Relaxed structures: PbGaAlS4

In PbGaAlS4, every S atom was replaced by O, Se or Te. Each began in the structure of PbGaAlS4, and the atoms and the lattice relaxed within its symmetry.

PbGaAlS4 (P4/nbm), relaxed in B3LYP (our DFT code):
{"group": "P4/nbm", "origin": 2, "cell": {"a": 7.627, "c": 6.042}, "sites": [["Al", "2c", 0.25, 0.75, 0], ["Ga", "2d", 0.25, 0.75, 0.5], ["Pb", "2a", 0.25, 0.25, 0], ["S", "8m", 0.0901, 0.5901, 0.2418]]}

PbGaAlS4 (P4/nbm), relaxed in LDA (CP2K):
{"group": "P4/nbm", "origin": 2, "cell": {"a": 7.224, "c": 5.872}, "sites": [["Al", "2c", 0.25, 0.75, 0], ["Ga", "2d", 0.25, 0.75, 0.5], ["Pb", "2a", 0.25, 0.25, 0], ["S", "8m", 0.0812, 0.5812, 0.2444]]}

PbGaAlO4 (P4/nbm), unstable to distortion according to a learned potential, relaxed in PBEsol (our DFT code):
{"group": "P4/nbm", "origin": 2, "cell": {"a": 6.304, "c": 5.117}, "sites": [["Al", "2c", 0.25, 0.75, 0], ["Ga", "2d", 0.25, 0.75, 0.5], ["O", "8m", 0.1027, 0.6027, 0.2341], ["Pb", "2a", 0.25, 0.25, 0]]}

PbGaAlO4 (P4/nbm), unstable to distortion according to a learned potential, relaxed in r2SCAN (our DFT code):
{"group": "P4/nbm", "origin": 2, "cell": {"a": 6.348, "c": 5.099}, "sites": [["Al", "2c", 0.25, 0.75, 0], ["Ga", "2d", 0.25, 0.75, 0.5], ["O", "8m", 0.1045, 0.6045, 0.2337], ["Pb", "2a", 0.25, 0.25, 0]]}

PbGaAlO4 (P4/nbm), unstable to distortion according to a learned potential, relaxed in B3LYP (our DFT code):
{"group": "P4/nbm", "origin": 2, "cell": {"a": 6.467, "c": 5.139}, "sites": [["Al", "2c", 0.25, 0.75, 0], ["Ga", "2d", 0.25, 0.75, 0.5], ["O", "8m", 0.1076, 0.6076, 0.2323], ["Pb", "2a", 0.25, 0.25, 0]]}

PbGaAlSe4 (P4/nbm), relaxed in PBEsol (our DFT code):
{"group": "P4/nbm", "origin": 2, "cell": {"a": 7.597, "c": 6.19}, "sites": [["Al", "2c", 0.25, 0.75, 0], ["Ga", "2d", 0.25, 0.75, 0.5], ["Pb", "2a", 0.25, 0.25, 0], ["Se", "8m", 0.0768, 0.5768, 0.2458]]}

PbGaAlSe4 (P4/nbm), relaxed in r2SCAN (our DFT code):
{"group": "P4/nbm", "origin": 2, "cell": {"a": 7.736, "c": 6.233}, "sites": [["Al", "2c", 0.25, 0.75, 0], ["Ga", "2d", 0.25, 0.75, 0.5], ["Pb", "2a", 0.25, 0.25, 0], ["Se", "8m", 0.0814, 0.5814, 0.2453]]}

PbGaAlSe4 (P4/nbm), relaxed in B3LYP (our DFT code):
{"group": "P4/nbm", "origin": 2, "cell": {"a": 7.947, "c": 6.337}, "sites": [["Al", "2c", 0.25, 0.75, 0], ["Ga", "2d", 0.25, 0.75, 0.5], ["Pb", "2a", 0.25, 0.25, 0], ["Se", "8m", 0.0856, 0.5856, 0.2426]]}

PbGaAlTe4 (P4/nbm), relaxed in PBEsol (our DFT code):
{"group": "P4/nbm", "origin": 2, "cell": {"a": 8.055, "c": 6.658}, "sites": [["Al", "2c", 0.25, 0.75, 0], ["Ga", "2d", 0.25, 0.75, 0.5], ["Pb", "2a", 0.25, 0.25, 0], ["Te", "8m", 0.0695, 0.5695, 0.2468]]}

PbGaAlTe4 (P4/nbm), relaxed in r2SCAN (our DFT code):
{"group": "P4/nbm", "origin": 2, "cell": {"a": 8.244, "c": 6.742}, "sites": [["Al", "2c", 0.25, 0.75, 0], ["Ga", "2d", 0.25, 0.75, 0.5], ["Pb", "2a", 0.25, 0.25, 0], ["Te", "8m", 0.0753, 0.5753, 0.2462]]}

PbGaAlTe4 (P4/nbm), relaxed in B3LYP (our DFT code):
{"group": "P4/nbm", "origin": 2, "cell": {"a": 8.485, "c": 6.865}, "sites": [["Al", "2c", 0.25, 0.75, 0], ["Ga", "2d", 0.25, 0.75, 0.5], ["Pb", "2a", 0.25, 0.25, 0], ["Te", "8m", 0.0801, 0.5801, 0.2432]]}

PbGaAlTe4 (P4/nbm), relaxed in LDA (CP2K):
{"group": "P4/nbm", "origin": 2, "cell": {"a": 8.003, "c": 6.635}, "sites": [["Al", "2c", 0.25, 0.75, 0], ["Ga", "2d", 0.25, 0.75, 0.5], ["Pb", "2a", 0.25, 0.25, 0], ["Te", "8m", 0.0698, 0.5698, 0.2463]]}

PbGaAlSe4 (P4/nbm), held on the lattice of PbGaAlS4, relaxed in HSE06 (our DFT code):
{"group": "P4/nbm", "origin": 2, "cell": {"a": 7.437, "c": 5.964}, "sites": [["Al", "2c", 0.25, 0.75, 0], ["Ga", "2d", 0.25, 0.75, 0.5], ["Pb", "2a", 0.25, 0.25, 0], ["Se", "8m", 0.0736, 0.5736, 0.2485]]}

PbGaAlSe4 (P4/nbm), held on the lattice of PbGaAlS4, relaxed in PBEsol (our DFT code):
{"group": "P4/nbm", "origin": 2, "cell": {"a": 7.316, "c": 5.927}, "sites": [["Al", "2c", 0.25, 0.75, 0], ["Ga", "2d", 0.25, 0.75, 0.5], ["Pb", "2a", 0.25, 0.25, 0], ["Se", "8m", 0.0692, 0.5692, 0.2503]]}

PbGaAlSe4 (P4/nbm), held on the lattice of PbGaAlS4, relaxed in r2SCAN (our DFT code):
{"group": "P4/nbm", "origin": 2, "cell": {"a": 7.439, "c": 5.955}, "sites": [["Al", "2c", 0.25, 0.75, 0], ["Ga", "2d", 0.25, 0.75, 0.5], ["Pb", "2a", 0.25, 0.25, 0], ["Se", "8m", 0.0738, 0.5738, 0.2492]]}

PbGaAlSe4 (P4/nbm), held on the lattice of PbGaAlS4, relaxed in B3LYP (our DFT code):
{"group": "P4/nbm", "origin": 2, "cell": {"a": 7.629, "c": 6.043}, "sites": [["Al", "2c", 0.25, 0.75, 0], ["Ga", "2d", 0.25, 0.75, 0.5], ["Pb", "2a", 0.25, 0.25, 0], ["Se", "8m", 0.0777, 0.5777, 0.2466]]}
